Relaxed surfaces of FeB (Cmcm)

Miller indices refer to the conventional cell with roughly a = 2.9 Å, b = 7.6 Å, c = 2.9 Å. A slab's termination, or an adsorbate's site, needn't be the most stable one. Unless it was free, the lattice is the bulk crystal's, which may come from another functional.

A (111) slab with CH3 added as an adsorbate (B30CFe30H3, net moment 62.6 μB), relaxed in r2SCAN with the first 30 atoms held:
64
Lattice="-5.1026 3.9875 0 -7.0915 -3.9875 0 0 0 22.823" pbc="T T F"
B -11.159 -0.267 5.836
B -7.095 -0.267 5.836
B -3.03 -0.267 5.836
Fe -6.034 -2.167 6.086
Fe -7.071 1.821 6.086
Fe -3.007 1.821 6.086
B -8.064 -1.612 6.293
B -3.999 -1.612 6.293
B -5.037 2.375 6.293
Fe -9.17 0.211 6.385
Fe -5.105 0.211 6.385
Fe -1.041 0.211 6.385
B -7.193 -2.414 7.758
B -8.231 1.573 7.758
B -4.166 1.573 7.758
Fe -11.164 -0.284 7.984
Fe -7.099 -0.284 7.984
Fe -3.034 -0.284 7.984
Fe -9.174 -1.878 8.358
Fe -5.11 -1.878 8.358
Fe -6.148 2.11 8.358
B -9.128 0.26 8.549
B -5.063 0.26 8.549
B -0.999 0.26 8.549
B -8.176 -0.554 9.804
B -4.111 -0.554 9.804
B -5.149 3.434 9.804
Fe -7.093 -2.4 9.936
Fe -8.13 1.588 9.936
Fe -4.066 1.588 9.936
Fe -10.205 -0.042 10.39
Fe -6.141 -0.038 10.387
Fe -2.075 -0.044 10.382
B -9.124 -1.884 10.509
B -5.068 -1.886 10.525
B -6.09 2.105 10.519
B -8.17 -2.702 11.755
B -9.206 1.285 11.762
B -5.138 1.287 11.769
Fe -8.118 -0.564 11.958
Fe -4.061 -0.564 11.958
Fe -5.097 3.437 11.965
Fe -7.163 1.83 12.333
Fe -3.106 1.831 12.327
Fe -6.126 -2.169 12.395
B -1.983 -0.028 12.545
B -10.104 -0.023 12.574
B -6.028 -0.03 12.567
Fe -8.161 -2.634 13.884
Fe -9.116 1.351 13.89
Fe -5.093 1.358 13.934
B -9.216 -0.811 14.031
B -5.176 -0.834 14.009
B -6.209 3.17 13.995
Fe -11.253 -0.288 14.242
Fe -3.137 -0.264 14.223
Fe -7.197 -0.235 14.227
B -7.16 1.833 14.494
B -3.101 1.828 14.482
B -6.103 -2.134 14.688
C -6.206 -2.783 16.169
H -11.371 0.09 16.23
H -5.315 -2.534 16.747
H -7.093 -2.446 16.708
